Relaxed structures: Ibam V6Si5(010) on P63/mmc Mg(10-11)

2 cells of V6Si5(010) on 4 of Mg(10-11), with [100] along [01-1-1]; the film is strained by +3.6% and +0.4% in the plane and −0.9% along its normal. The learned potential PET-MAD placed the film on the substrate, for up to three pairs of terminations. DFT then relaxed up to 6 Å on each side of the interface, with the rest of the substrate held and the rest of the film rigid, and the same atoms of each slab alone.

The interface (40 Mg, 40 Si and 48 V atoms), relaxed in r2SCAN+rVV10:
128
Lattice="-4.7126 5.9012 0 -7.8544 -5.9012 0 0 0 40.32" pbc="T T F"
Mg -7.851 -4.403 6.921
Mg -9.421 1.499 6.921
Mg -6.28 1.499 6.921
Mg -3.138 1.499 6.921
Mg -10.992 -1.214 7.266
Mg -7.851 -1.214 7.266
Mg -4.709 -1.214 7.266
Mg -6.28 4.687 7.266
Mg -9.421 -3.069 9.303
Mg -6.28 -3.069 9.303
Mg -7.851 2.832 9.303
Mg -4.709 2.832 9.303
Mg -7.853 -5.814 9.724
Mg -9.424 0.087 9.724
Mg -6.282 0.087 9.724
Mg -3.141 0.087 9.724
Mg -10.996 -1.766 11.731
Mg -7.854 -1.765 11.731
Mg -4.713 -1.766 11.731
Mg -6.284 4.136 11.731
Mg -6.284 -4.507 12.133
Mg -7.854 1.394 12.133
Mg -4.713 1.394 12.133
Mg -1.571 1.394 12.133
Mg -9.455 -0.381 14.164
Mg -3.183 -0.385 14.153
Mg -6.346 -0.388 14.252
Mg -4.772 5.417 14.309
Mg -7.758 -3.213 14.43
Mg -6.203 2.679 14.511
Mg -4.595 -3.231 14.558
Mg -3.062 2.779 14.605
Mg -11.061 1.012 16.593
Mg -4.677 1.001 16.612
Mg -8.945 -1.866 16.73
Mg -2.851 -1.789 16.739
Mg -1.569 0.993 16.787
Mg -5.931 -1.824 16.9
Mg -7.914 0.993 17.244
Mg -4.249 4.066 17.432
Si -9.998 -0.372 18.714
Si -6.11 2.506 18.666
Si -9.098 -3.375 19.008
Si -6.217 -3.408 19.006
Si -5.162 -0.374 18.994
Si -2.272 -0.417 19.007
V -7.581 -5.529 19.247
V -3.679 -2.613 19.278
V -7.726 -1.19 19.268
V -3.803 1.776 19.263
V -10.555 -1.921 20.57
V -6.623 1.036 20.579
V -9.467 1.102 20.596
V -5.552 4.029 20.565
V -5.692 -1.887 21.049
V -7.657 -3.365 21.081
V -3.725 -0.41 21.074
V -1.77 1.062 21.072
Si -8.075 -0.912 21.59
Si -11.954 0.081 21.578
Si -4.152 2.039 21.587
Si -8.016 3.042 21.595
Si -5.736 -3.774 22.695
Si -9.581 -2.942 22.691
Si -1.806 -0.836 22.689
Si -5.653 0.002 22.689
V -10.016 -0.41 23.064
V -8.051 1.063 23.061
V -6.084 2.533 23.067
V -4.122 4.013 23.056
V -8.112 -4.775 23.816
V -7.207 -1.95 23.817
V -4.183 -1.823 23.821
V -3.274 1 23.819
V -5.481 -4.117 25.036
V -9.832 -2.611 25.038
V -1.554 -1.166 25.036
Si -11.409 -0.631 25.03
Si -8.618 -0.192 25.032
V -5.905 0.34 25.038
Si -7.482 2.32 25.03
Si -4.691 2.758 25.032
Si -7.658 -3.364 26.023
Si -3.731 -0.413 26.023
Si -5.694 -1.89 26.055
Si -1.766 1.061 26.055
V -7.444 -5.592 27.041
V -3.517 -2.642 27.041
Si -10.581 -1.667 27.046
V -7.869 -1.135 27.042
Si -9.447 0.845 27.049
Si -6.654 1.284 27.046
V -3.942 1.815 27.042
Si -5.52 3.795 27.049
V -9.171 -3.429 28.265
V -6.145 -3.299 28.268
V -5.244 -0.478 28.265
V -2.218 -0.348 28.268
V -10.012 -0.414 29.022
V -8.049 1.061 29.02
V -6.085 2.537 29.022
V -4.122 4.012 29.02
Si -7.694 -5.258 29.377
Si -3.767 -2.307 29.377
Si -7.62 -1.47 29.377
Si -3.692 1.48 29.377
Si -10.028 -2.379 30.51
Si -6.101 0.571 30.51
Si -9.999 1.553 30.509
Si -6.072 4.503 30.509
V -5.694 -1.888 30.95
V -1.767 1.063 30.95
V -7.657 -3.362 31.05
V -3.729 -0.412 31.05
V -11.487 -0.413 31.471
V -8.535 -0.411 31.471
V -7.56 2.538 31.471
V -4.608 2.539 31.471
V -5.641 -4.154 32.844
V -9.675 -2.577 32.846
V -1.714 -1.204 32.844
V -5.747 0.374 32.846
Si -8.211 -4.889 33.016
Si -4.284 -1.939 33.016
Si -7.103 -1.835 33.016
Si -3.176 1.116 33.016
Si -8.049 1.066 33.459
Si -4.122 4.017 33.459

The strained slab of Ibam V6Si5(010) alone (40 Si and 48 V atoms), relaxed in r2SCAN+rVV10:
88
Lattice="-4.7126 5.9012 0 -7.8544 -5.9012 0 0 0 28" pbc="T T F"
Si -10.016 -0.415 6.601
Si -6.089 2.542 6.601
Si -9.457 -3.633 6.98
Si -5.861 -3.08 6.978
Si -5.53 -0.682 6.979
Si -1.934 -0.13 6.979
V -7.367 -5.12 7.172
V -3.442 -2.166 7.17
V -7.946 -1.598 7.17
V -4.021 1.356 7.171
V -10.498 -1.909 8.549
V -6.564 1.042 8.548
V -9.548 1.091 8.546
V -5.614 4.042 8.546
V -7.662 -3.357 9.002
V -3.734 -0.408 9.002
V -5.697 -1.882 9.205
V -1.77 1.068 9.205
Si -8.113 -0.898 9.464
Si -11.925 0.083 9.466
Si -4.185 2.051 9.467
Si -7.997 3.032 9.464
Si -5.764 -3.817 10.659
Si -9.559 -2.899 10.66
Si -1.837 -0.867 10.659
Si -5.632 0.051 10.66
V -10.018 -0.407 10.991
V -8.054 1.067 10.992
V -6.091 2.543 10.99
V -4.127 4.017 10.992
V -8.117 -4.791 11.748
V -7.207 -1.924 11.749
V -4.189 -1.841 11.747
V -3.28 1.026 11.75
V -5.487 -4.112 12.987
V -9.837 -2.606 12.988
V -1.559 -1.162 12.987
Si -11.415 -0.626 12.981
Si -8.623 -0.188 12.983
V -5.91 0.344 12.988
Si -7.487 2.324 12.981
Si -4.696 2.763 12.983
Si -7.663 -3.359 13.973
Si -5.699 -1.885 14.006
Si -3.736 -0.408 13.973
Si -1.772 1.065 14.006
V -7.45 -5.588 14.992
V -3.522 -2.637 14.992
Si -10.586 -1.662 14.997
V -7.874 -1.131 14.992
Si -9.453 0.849 14.999
Si -6.659 1.288 14.997
V -3.947 1.82 14.992
Si -5.526 3.8 14.999
V -9.176 -3.424 16.215
V -6.15 -3.294 16.219
V -5.249 -0.474 16.215
V -2.223 -0.344 16.219
V -10.018 -0.409 16.973
V -8.054 1.066 16.97
V -6.091 2.541 16.973
V -4.127 4.016 16.97
Si -7.699 -5.253 17.328
Si -3.772 -2.303 17.328
Si -7.625 -1.466 17.327
Si -3.698 1.485 17.327
Si -10.033 -2.375 18.461
Si -6.106 0.576 18.461
Si -10.005 1.557 18.459
Si -6.077 4.508 18.459
V -5.699 -1.883 18.901
V -1.772 1.067 18.901
V -7.662 -3.358 19.001
V -3.735 -0.407 19.001
V -11.492 -0.408 19.422
V -8.54 -0.407 19.422
V -7.565 2.542 19.422
V -4.613 2.544 19.422
V -5.646 -4.15 20.794
V -9.68 -2.572 20.796
V -1.719 -1.199 20.794
V -5.753 0.378 20.796
Si -8.217 -4.885 20.967
Si -4.29 -1.934 20.967
Si -7.108 -1.83 20.967
Si -3.181 1.12 20.967
Si -8.054 1.07 21.409
Si -4.127 4.021 21.409

The interface (40 Mg, 40 Si and 48 V atoms), relaxed in r2SCAN+rVV10:
128
Lattice="-4.7126 5.9012 0 -7.8544 -5.9012 0 0 0 40.32" pbc="T T F"
Mg -7.851 -4.403 7.003
Mg -9.421 1.499 7.003
Mg -6.28 1.499 7.003
Mg -3.138 1.499 7.003
Mg -10.992 -1.214 7.348
Mg -7.851 -1.214 7.348
Mg -4.709 -1.214 7.348
Mg -6.28 4.687 7.348
Mg -9.421 -3.069 9.386
Mg -6.28 -3.069 9.386
Mg -7.851 2.832 9.386
Mg -4.709 2.832 9.386
Mg -7.853 -5.814 9.806
Mg -9.424 0.087 9.806
Mg -6.282 0.087 9.806
Mg -3.141 0.087 9.806
Mg -10.996 -1.766 11.813
Mg -7.854 -1.765 11.813
Mg -4.713 -1.766 11.813
Mg -6.284 4.136 11.813
Mg -6.284 -4.507 12.216
Mg -7.854 1.394 12.216
Mg -4.713 1.394 12.216
Mg -1.571 1.394 12.216
Mg -9.42 -0.39 14.158
Mg -4.684 5.5 14.175
Mg -6.3 -0.508 14.32
Mg -3.074 -0.458 14.446
Mg -6.385 2.667 14.494
Mg -3.214 2.667 14.542
Mg -7.894 -3.226 14.669
Mg -4.768 -3.141 14.813
Mg -4.8 1.031 16.566
Mg -9.634 -1.802 16.708
Mg -11.09 0.804 16.68
Mg -7.819 0.892 16.686
Mg -5.027 4.052 16.711
Mg -1.67 0.966 17.174
Mg -6.608 -2.35 17.622
Mg -3.596 -1.458 17.62
Si -11.011 -0.731 18.881
Si -8.308 -0.744 18.912
Si -6.953 2.54 18.866
Si -4.314 2.455 18.872
V -5.995 0.241 19.092
V -9.306 1.589 19.078
V -9.528 -2.885 19.2
V -5.754 4.711 19.196
V -2.839 0.904 20.339
V -7.745 -5.017 20.362
V -6.872 -2.075 20.502
V -3.754 -2.073 20.467
V -7.659 0.894 20.893
V -9.638 -0.592 21.018
V -5.688 2.363 21.016
V -3.74 3.834 20.957
Si -5.347 -4.013 21.341
Si -5.259 -0.119 21.348
Si -9.217 -3.057 21.48
Si -6.114 4.828 21.473
Si -11.571 -0.156 22.54
Si -3.757 1.922 22.534
Si -7.721 -1.003 22.572
Si -7.613 2.783 22.564
V -7.255 -3.539 22.907
V -5.307 -2.066 22.88
V -3.356 -0.591 22.908
V -1.379 0.885 22.915
V -10.094 -1.993 23.683
V -9.189 0.828 23.656
V -6.135 0.956 23.657
V -5.236 3.762 23.684
Si -8.668 -3.758 24.883
Si -5.877 -3.32 24.885
V -7.452 -1.343 24.889
Si -4.741 -0.808 24.883
Si -1.949 -0.369 24.885
V -11.803 0.163 24.89
V -3.525 1.607 24.889
V -7.876 3.114 24.89
Si -9.629 -0.59 25.875
Si -7.665 0.884 25.907
Si -5.702 2.361 25.875
Si -3.738 3.835 25.907
Si -7.84 -4.794 26.898
V -9.415 -2.818 26.894
Si -6.706 -2.283 26.901
Si -3.912 -1.844 26.898
V -5.488 0.132 26.894
Si -2.779 0.668 26.901
V -9.84 1.639 26.894
V -5.913 4.589 26.894
V -11.142 -0.655 28.117
V -8.116 -0.525 28.121
V -7.215 2.295 28.117
V -4.189 2.425 28.121
V -7.27 -3.542 28.88
V -5.308 -2.065 28.868
V -3.342 -0.591 28.88
V -1.381 0.886 28.868
Si -9.693 -2.51 29.224
Si -5.766 0.441 29.224
Si -9.559 1.33 29.221
Si -5.632 4.28 29.221
Si -7.253 -1.575 30.365
Si -12.005 0.393 30.366
Si -3.326 1.376 30.365
Si -8.077 3.344 30.366
V -9.628 -0.588 30.769
V -5.701 2.363 30.769
V -7.665 0.885 30.89
V -3.738 3.836 30.89
V -5.708 -3.551 31.334
V -8.83 -3.529 31.341
V -4.903 -0.578 31.341
V -1.781 -0.6 31.334
V -7.485 -1.19 32.721
V -11.775 0.002 32.724
V -3.558 1.76 32.721
V -7.848 2.952 32.724
Si -9.971 -1.856 32.894
Si -9.287 0.68 32.894
Si -6.044 1.095 32.894
Si -5.36 3.63 32.894
Si -7.268 -3.545 33.338
Si -3.34 -0.594 33.338
Si -5.31 -2.066 33.376
Si -1.383 0.885 33.376

The strained slab of Ibam V6Si5(010) alone (40 Si and 48 V atoms), relaxed in r2SCAN+rVV10:
88
Lattice="-4.7126 5.9012 0 -7.8544 -5.9012 0 0 0 28" pbc="T T F"
Si -7.927 -0.843 6.726
Si -11.387 -0.371 6.725
Si -4 2.108 6.726
Si -7.46 2.58 6.725
V -9.913 -2.286 6.995
V -5.986 0.665 6.995
V -9.4 1.072 6.996
V -5.473 4.022 6.996
V -7.744 -4.921 8.41
V -6.856 -2.194 8.41
V -3.817 -1.971 8.41
V -2.929 0.756 8.41
V -9.657 -0.607 8.838
V -7.693 0.869 8.816
V -5.73 2.344 8.838
V -3.766 3.819 8.816
Si -9.261 -3.095 9.217
Si -5.333 -0.145 9.217
Si -10.053 1.881 9.218
Si -6.126 4.832 9.218
Si -7.742 -1.033 10.443
Si -11.573 -0.18 10.443
Si -3.815 1.917 10.443
Si -7.645 2.771 10.443
V -7.3 -3.558 10.771
V -5.337 -2.083 10.782
V -3.373 -0.607 10.771
V -1.41 0.868 10.782
V -10.092 -2.027 11.522
V -9.223 0.814 11.523
V -6.165 0.923 11.522
V -5.296 3.765 11.523
Si -8.697 -3.776 12.762
Si -5.906 -3.337 12.764
V -7.481 -1.361 12.768
Si -4.77 -0.825 12.762
Si -1.978 -0.387 12.764
V -11.832 0.145 12.769
V -3.554 1.59 12.768
V -7.905 3.096 12.769
Si -9.658 -0.607 13.755
Si -7.694 0.867 13.787
Si -5.731 2.343 13.755
Si -3.767 3.817 13.787
Si -7.869 -4.812 14.778
V -9.444 -2.836 14.773
Si -6.735 -2.3 14.78
Si -3.941 -1.861 14.778
V -5.517 0.115 14.773
Si -2.808 0.65 14.78
V -9.869 1.621 14.774
V -5.942 4.572 14.774
V -11.171 -0.673 15.997
V -8.145 -0.543 16
V -7.244 2.278 15.997
V -4.218 2.408 16
V -5.337 -2.083 16.747
V -1.41 0.868 16.747
V -7.299 -3.559 16.759
V -3.371 -0.609 16.759
Si -9.723 -2.527 17.103
Si -5.795 0.423 17.103
Si -9.588 1.312 17.101
Si -5.661 4.263 17.101
Si -7.282 -1.592 18.244
Si -12.034 0.376 18.245
Si -3.355 1.358 18.244
Si -8.107 3.326 18.245
V -9.657 -0.605 18.648
V -5.73 2.345 18.648
V -7.694 0.868 18.77
V -3.767 3.819 18.77
V -5.737 -3.568 19.214
V -8.859 -3.546 19.221
V -4.932 -0.596 19.221
V -1.81 -0.618 19.214
V -7.514 -1.208 20.6
V -11.804 -0.016 20.603
V -3.587 1.743 20.6
V -7.877 2.935 20.603
Si -10 -1.873 20.773
Si -9.316 0.662 20.773
Si -6.073 1.077 20.773
Si -5.389 3.613 20.773
Si -7.297 -3.562 21.217
Si -3.369 -0.612 21.217
Si -5.339 -2.083 21.255
Si -1.412 0.868 21.255

The interface (40 Mg, 40 Si and 48 V atoms), relaxed in r2SCAN+rVV10:
128
Lattice="-4.7126 5.9012 0 -7.8544 -5.9012 0 0 0 40.32" pbc="T T F"
Mg -7.851 -4.403 6.985
Mg -9.421 1.499 6.985
Mg -6.28 1.499 6.985
Mg -3.138 1.499 6.985
Mg -10.992 -1.214 7.331
Mg -7.851 -1.214 7.331
Mg -4.709 -1.214 7.331
Mg -6.28 4.687 7.331
Mg -9.421 -3.069 9.367
Mg -6.28 -3.069 9.367
Mg -7.851 2.832 9.367
Mg -4.709 2.832 9.367
Mg -7.853 -5.814 9.788
Mg -9.424 0.087 9.788
Mg -6.282 0.087 9.788
Mg -3.141 0.087 9.788
Mg -10.996 -1.766 11.795
Mg -7.854 -1.765 11.795
Mg -4.713 -1.766 11.795
Mg -6.284 4.136 11.795
Mg -6.284 -4.507 12.198
Mg -7.854 1.394 12.198
Mg -4.713 1.394 12.198
Mg -1.571 1.394 12.198
Mg -9.418 -0.357 14.144
Mg -6.332 -0.458 14.244
Mg -3.096 -0.478 14.232
Mg -4.677 5.494 14.326
Mg -3.179 2.68 14.52
Mg -7.899 -3.205 14.637
Mg -4.754 -3.207 14.633
Mg -6.322 2.682 14.607
Mg -4.656 0.815 16.453
Mg -9.712 -1.67 16.644
Mg -7.93 0.969 16.752
Mg -1.69 0.977 16.808
Mg -6.208 -1.911 16.947
Mg -11.261 0.955 16.993
Mg -4.793 3.996 16.965
Mg -3.052 -1.877 17.089
Si -3.272 2.462 18.847
Si -7.235 -0.479 18.982
Si -5.308 1.03 18.983
Si -9.106 -2.023 19.084
Si -8.341 -5.084 19.283
Si -4.478 -2.099 19.305
Si -9.923 1.119 19.288
Si -6.067 4.117 19.316
V -11.333 -1.149 19.487
V -3.075 0.18 19.475
V -6.923 -2.827 19.588
V -7.479 1.85 19.601
V -9.592 -3.477 20.95
V -5.642 -0.487 20.933
V -4.825 2.474 20.926
V -8.764 -0.473 20.956
V -6.809 -4.905 21.38
V -4.843 -3.441 21.405
V -2.892 -1.971 21.386
V -0.927 -0.478 21.412
Si -7.215 -2.447 21.927
Si -11.13 -1.478 21.884
Si -3.296 0.498 21.879
Si -7.187 1.473 21.931
Si -8.709 -4.497 23.042
Si -4.789 -1.542 23.035
Si -9.629 0.57 23.041
Si -5.692 3.521 23.031
V -9.176 -1.964 23.395
V -7.207 -0.487 23.404
V -5.234 0.988 23.399
V -3.276 2.46 23.389
V -6.362 -3.502 24.151
V -2.435 -0.552 24.151
V -11.975 -0.424 24.15
V -8.048 2.527 24.15
V -8.988 -4.16 25.376
Si -10.565 -2.181 25.369
Si -7.774 -1.742 25.371
V -5.061 -1.21 25.376
V -9.35 0.235 25.375
Si -6.638 0.77 25.369
Si -3.846 1.208 25.371
V -5.423 3.185 25.375
Si -6.814 -4.913 26.362
Si -4.849 -3.439 26.394
Si -2.886 -1.963 26.362
Si -0.922 -0.489 26.394
Si -9.737 -3.217 27.385
V -7.024 -2.685 27.381
V -11.313 -1.241 27.38
Si -8.603 -0.705 27.387
Si -5.81 -0.266 27.385
V -3.097 0.266 27.381
V -7.385 1.71 27.38
Si -4.676 2.245 27.387
V -8.329 -4.969 28.57
V -4.402 -2.018 28.57
V -10.007 1.041 28.574
V -6.079 3.992 28.574
V -9.168 -1.964 29.375
V -7.205 -0.489 29.379
V -5.241 0.987 29.375
V -3.278 2.461 29.379
Si -6.756 -3.02 29.698
Si -11.58 -0.908 29.699
Si -2.829 -0.07 29.698
Si -7.652 2.042 29.699
Si -9.171 -3.904 30.908
Si -5.244 -0.954 30.908
Si -9.167 -0.021 30.907
Si -5.239 2.929 30.907
V -6.812 -4.913 31.364
V -4.848 -3.438 31.357
V -2.885 -1.962 31.364
V -0.921 -0.487 31.357
V -10.701 -2.058 31.717
V -7.631 -1.866 31.715
V -6.774 0.892 31.717
V -3.704 1.085 31.715
V -8.579 -4.666 33.133
V -4.651 -1.716 33.133
V -9.751 0.743 33.135
V -5.824 3.693 33.135
Si -6.574 -3.233 33.405
Si -11.757 -0.691 33.402
Si -2.646 -0.282 33.405
Si -7.829 2.26 33.402

The strained slab of Ibam V6Si5(010) alone (40 Si and 48 V atoms), relaxed in r2SCAN+rVV10:
88
Lattice="-4.7126 5.9012 0 -7.8544 -5.9012 0 0 0 28" pbc="T T F"
Si -9.173 -1.963 6.697
Si -5.246 0.988 6.697
Si -7.209 -0.488 6.774
Si -3.282 2.463 6.774
Si -4.564 -2.194 7.167
Si -0.637 0.756 7.167
Si -9.856 1.221 7.167
Si -5.929 4.171 7.167
V -7.019 -2.88 7.403
V -11.328 -1.046 7.403
V -3.092 0.071 7.403
V -7.401 1.904 7.403
V -9.556 -3.443 8.758
V -8.79 -0.481 8.756
V -5.628 -0.493 8.758
V -4.863 2.47 8.756
V -6.817 -4.913 9.221
V -2.89 -1.962 9.221
V -4.853 -3.437 9.334
V -0.926 -0.487 9.334
Si -7.227 -2.433 9.75
Si -11.119 -1.491 9.75
Si -3.3 0.517 9.75
Si -7.192 1.46 9.75
Si -8.717 -4.472 10.883
Si -4.79 -1.521 10.883
Si -9.63 0.547 10.882
Si -5.702 3.498 10.882
V -9.173 -1.962 11.252
V -7.21 -0.487 11.253
V -5.246 0.988 11.252
V -3.283 2.463 11.253
V -6.367 -3.501 12.002
V -2.439 -0.551 12.002
V -11.98 -0.423 12.001
V -8.053 2.528 12.001
V -8.992 -4.16 13.227
Si -10.57 -2.18 13.22
Si -7.778 -1.741 13.222
V -5.065 -1.209 13.227
V -9.354 0.235 13.226
Si -6.643 0.771 13.22
Si -3.851 1.209 13.222
V -5.427 3.186 13.226
Si -6.818 -4.913 14.213
Si -4.854 -3.439 14.245
Si -2.891 -1.962 14.213
Si -0.927 -0.488 14.245
Si -9.742 -3.216 15.236
V -7.029 -2.684 15.232
V -11.317 -1.24 15.231
Si -8.608 -0.704 15.238
Si -5.814 -0.265 15.236
V -3.102 0.266 15.232
V -7.39 1.711 15.231
Si -4.681 2.246 15.238
V -8.334 -4.968 16.421
V -4.407 -2.017 16.421
V -10.011 1.042 16.425
V -6.084 3.993 16.425
V -9.173 -1.963 17.226
V -7.209 -0.489 17.23
V -5.246 0.988 17.226
V -3.282 2.462 17.23
Si -6.761 -3.019 17.549
Si -2.833 -0.069 17.549
Si -11.584 -0.908 17.55
Si -7.657 2.043 17.55
Si -9.176 -3.903 18.759
Si -5.248 -0.953 18.759
Si -9.171 -0.021 18.758
Si -5.244 2.93 18.758
V -6.817 -4.912 19.215
V -4.853 -3.437 19.208
V -2.89 -1.962 19.215
V -0.926 -0.486 19.208
V -10.706 -2.057 19.568
V -7.636 -1.865 19.566
V -6.779 0.893 19.568
V -3.708 1.085 19.566
V -8.583 -4.665 20.984
V -4.656 -1.715 20.984
V -9.756 0.744 20.986
V -5.829 3.694 20.986
Si -6.578 -3.232 21.256
Si -11.761 -0.69 21.253
Si -2.651 -0.282 21.256
Si -7.834 2.261 21.253
